Relaxed surfaces of SnTeSc2Ni2 (P-4m2)

Miller indices refer to the conventional cell with roughly a = 4.3 Å, c = 6.0 Å. A slab's termination, or an adsorbate's site, needn't be the most stable one. Unless it was free, the lattice is the bulk crystal's, which may come from another functional.

A (001) slab (6 Ni, 6 Sc, 3 Sn and 3 Te atoms), relaxed in r2SCAN+rVV10 with the first 9 atoms held:
18
Lattice="4.294 0 0 0 4.294 0 0 0 31.6146" pbc="T T F"
Ni 0 2.147 12.04
Sc 0 0 13.512
Te 2.147 2.147 13.512
Ni 2.147 0 14.984
Sn 0 0 16.543
Sc 2.147 2.147 16.543
Ni 0 2.147 18.102
Sc 0 0 19.574
Te 2.147 2.147 19.574
Te 2.147 2.147 7.33
Sc 0 0 7.579
Ni 2.147 0 8.953
Sn 0 0 10.516
Sc 2.147 2.147 10.453
Ni 2.147 0 21.039
Sn 0 0 22.635
Sc 2.147 2.147 22.595
Ni 0 2.147 23.924

A (110) slab (10 Ni, 10 Sc, 5 Sn and 5 Te atoms), relaxed in r2SCAN+rVV10:
30
Lattice="6.0622 0 0 0 6.0726 0 0 0 30.0815" pbc="T T F"
Ni 1.55 4.586 7.788
Sn 6.019 2.983 8.85
Te 3.078 0.037 8.952
Sc 3.039 3.018 8.954
Sc 6.053 0.004 9.063
Ni 1.549 1.535 10.508
Ni 4.515 4.529 10.509
Sn 6.059 0.003 12.027
Sc 0.007 3.041 11.982
Te 3.036 3.035 12.006
Sc 3.025 6.067 11.986
Ni 4.504 1.518 13.519
Ni 1.558 4.557 13.521
Sc 0 0 15.041
Te 3.031 0.002 15.041
Sn 0 3.037 15.041
Sc 3.031 3.038 15.041
Ni 1.558 1.518 16.563
Ni 4.504 4.557 16.561
Sn 0.003 0.003 18.054
Te 3.027 3.035 18.076
Sc 6.055 3.041 18.1
Sc 3.037 6.067 18.095
Ni 4.513 1.535 19.574
Ni 1.547 4.529 19.572
Sc 0.009 0.004 21.019
Te 2.984 0.037 21.129
Sc 3.023 3.018 21.127
Sn 0.044 2.983 21.232
Ni 4.512 4.586 22.293

A (100) slab (8 Ni, 8 Sc, 4 Sn and 4 Te atoms), relaxed in r2SCAN+rVV10 with the first 12 atoms held:
24
Lattice="4.294 0 0 0 6.0622 0 0 0 29.9289" pbc="T T F"
Sn 0 0 11.744
Ni 2.147 1.559 11.744
Sc 0 3.031 11.744
Sc 2.147 0 13.891
Te 2.147 3.031 13.891
Ni 0 4.503 13.891
Sn 0 0 16.038
Ni 2.147 1.559 16.038
Sc 0 3.031 16.038
Sc 2.147 0 18.185
Te 2.147 3.031 18.185
Ni 0 4.503 18.185
Sc 0 2.962 7.424
Sn 0 6.05 7.38
Ni 2.147 1.483 7.646
Te 2.147 3.038 9.59
Ni 0 4.465 9.588
Sc 2.147 6.054 9.614
Sn 0 0.031 20.304
Ni 2.147 1.527 20.311
Sc 0 3.044 20.374
Ni 0 4.514 22.337
Sc 2.147 6.056 22.355
Te 2.147 3.006 22.594

A (101) slab (8 Ni, 8 Sc, 4 Sn and 4 Te atoms), relaxed in r2SCAN+rVV10 with the first 12 atoms held:
24
Lattice="4.294 0 0 0 7.4289 0 0 0 27.164" pbc="T T F"
Sn 0 2.465 10.954
Te 2.147 6.179 10.954
Ni 0 7.38 11.805
Ni 2.147 3.737 11.855
Sc 2.147 1.224 12.706
Sc 0 4.938 12.706
Te 2.147 3.697 14.458
Sn 0 7.412 14.458
Ni 0 4.898 15.309
Ni 2.147 1.255 15.359
Sc 0 2.456 16.21
Sc 2.147 6.171 16.21
Te 2.147 1.162 7.425
Sn 0 4.924 7.68
Ni 0 2.448 8.266
Ni 2.147 6.138 8.388
Sc 0 0.054 9.165
Sc 2.147 3.591 9.177
Te 2.147 1.213 17.984
Sn 0 4.94 17.967
Ni 0 2.425 18.824
Ni 2.147 6.199 18.852
Sc 2.147 3.747 19.656
Sc 0 7.354 19.734

A (112) slab (10 Ni, 10 Sc, 5 Sn and 5 Te atoms), relaxed in r2SCAN+rVV10:
30
Lattice="6.0726 0 0 0 8.5806 0 0 0 23.5424" pbc="T T F"
Sn 6.059 4.291 7.379
Te 0.022 8.543 7.387
Sc 3.057 0.033 7.538
Sc 3.076 4.223 7.523
Ni 4.591 2.112 7.614
Ni 4.556 6.439 7.687
Sn 3.009 2.132 9.642
Sc 6.06 2.115 9.602
Ni 1.538 4.304 9.645
Te 2.992 6.424 9.623
Sc 6.045 6.438 9.606
Ni 1.549 8.543 9.6
Ni 4.528 6.393 11.738
Ni 4.528 2.158 11.804
Sc 3.017 4.276 11.771
Te 6.049 4.276 11.771
Sn 0 8.566 11.771
Sc 3.041 8.566 11.771
Ni 1.549 0.008 13.942
Te 2.992 2.127 13.919
Sc 6.045 2.113 13.936
Ni 1.538 4.247 13.897
Sn 3.009 6.419 13.901
Sc 6.06 6.436 13.941
Ni 4.556 2.112 15.855
Ni 4.591 6.439 15.928
Sc 3.076 4.328 16.02
Sc 3.057 8.518 16.004
Te 0.022 0.008 16.155
Sn 6.059 4.26 16.163

A (113) slab (28 Ni, 28 Sc, 14 Sn and 14 Te atoms), relaxed in r2SCAN+rVV10:
84
Lattice="6.0726 0 0 0 21.8835 0 0 0 26.6756" pbc="T T F"
Te 0.108 21.031 7.383
Sc 3.159 21.023 7.647
Ni 4.593 1.204 8.026
Ni 1.563 12.362 8.024
Sn 6.065 3.385 8.212
Sn 3.06 14.412 8.16
Sc 3.085 3.287 8.337
Sc 0.034 14.238 8.37
Ni 4.546 5.428 8.923
Ni 1.483 16.391 8.898
Te 0.006 7.54 9.022
Te 2.998 18.452 9.075
Sc 6.019 18.591 9.134
Sc 3.035 7.581 9.177
Ni 4.587 9.579 9.645
Ni 1.565 20.583 9.57
Sn 6.047 11.7 9.911
Sc 3.037 11.795 9.946
Sc 0.007 0.827 9.973
Sn 3.027 0.833 10.032
Ni 1.545 2.948 10.442
Ni 4.556 13.911 10.416
Te 2.994 5.04 10.823
Sc 6.046 5.053 10.807
Sc 2.993 15.981 10.814
Te 6.012 16.012 10.813
Ni 1.549 7.116 11.204
Ni 4.546 18.078 11.198
Sc 6.063 9.2 11.623
Sn 3.007 9.256 11.639
Sc 3.031 20.166 11.663
Sn 6.062 20.197 11.674
Ni 4.542 0.426 12.137
Ni 1.506 11.367 12.089
Sc 3.024 2.52 12.518
Te 6.057 2.516 12.52
Sc 6.053 13.445 12.45
Te 3.011 13.452 12.487
Ni 4.534 4.593 12.899
Ni 1.491 15.533 12.877
Sn 0.004 6.717 13.338
Sc 3.046 6.717 13.338
Sn 3.013 17.659 13.338
Sc 6.051 17.659 13.338
Ni 4.534 8.842 13.777
Ni 1.491 19.785 13.799
Sc 3.024 10.914 14.157
Te 6.057 10.919 14.156
Te 3.011 21.866 14.189
Sc 6.053 21.873 14.225
Ni 4.542 13.009 14.538
Ni 1.506 2.067 14.587
Sn 3.007 4.178 15.037
Sn 6.062 15.121 15.001
Sc 3.031 15.152 15.013
Sc 6.063 4.235 15.052
Ni 1.549 6.319 15.472
Ni 4.546 17.24 15.478
Te 2.994 8.395 15.852
Sc 6.046 8.382 15.869
Sc 2.993 19.337 15.862
Te 6.012 19.306 15.863
Ni 1.545 10.486 16.234
Ni 4.556 21.407 16.26
Sn 3.027 12.601 16.643
Sc 3.037 1.64 16.73
Sc 0.007 12.608 16.703
Sn 6.047 1.735 16.765
Ni 4.587 3.856 17.03
Ni 1.565 14.735 17.106
Sc 3.035 5.854 17.499
Sc 6.019 16.727 17.542
Te 2.998 16.867 17.601
Te 0.006 5.895 17.654
Ni 4.546 8.007 17.752
Ni 1.483 18.928 17.778
Sc 3.085 10.148 18.339
Sc 0.034 21.08 18.306
Sn 6.065 10.05 18.463
Sn 3.06 20.906 18.515
Ni 4.593 12.23 18.65
Ni 1.563 1.072 18.651
Sc 3.159 14.295 19.029
Te 0.108 14.287 19.293

A (201) slab (12 Ni, 12 Sc, 6 Sn and 6 Te atoms), relaxed in r2SCAN+rVV10 with the first 14 atoms held:
36
Lattice="4.294 0 0 0 12.8622 0 0 0 27.0429" pbc="T T F"
Sc 2.147 4.998 11.498
Sn 0 11.429 11.498
Ni 2.147 0.036 12.018
Sc 0 1.424 12.51
Te 2.147 7.855 12.51
Ni 0 9.242 13.001
Sn 0 4.281 13.521
Sc 2.147 10.712 13.521
Ni 2.147 5.751 14.042
Te 2.147 0.707 14.533
Sc 0 7.138 14.533
Ni 0 2.094 15.025
Sc 2.147 3.564 15.545
Sn 0 9.995 15.545
Sn 0 0.121 7.632
Ni 2.147 1.351 8.138
Te 2.147 9.257 8.415
Sc 0 2.929 8.453
Ni 0 10.722 8.922
Sn 0 5.745 9.485
Sc 2.147 12.034 9.498
Ni 2.147 7.16 10.006
Sc 0 8.607 10.399
Te 2.147 2.131 10.505
Ni 0 3.516 10.959
Ni 2.147 11.439 16.053
Te 2.147 6.444 16.573
Sc 0 12.854 16.595
Ni 0 7.83 17.066
Sn 0 2.935 17.52
Sc 2.147 9.285 17.569
Ni 2.147 4.346 18.072
Sc 0 5.718 18.628
Te 2.147 12.126 18.664
Ni 0 0.765 18.919
Sc 2.147 2.262 19.381
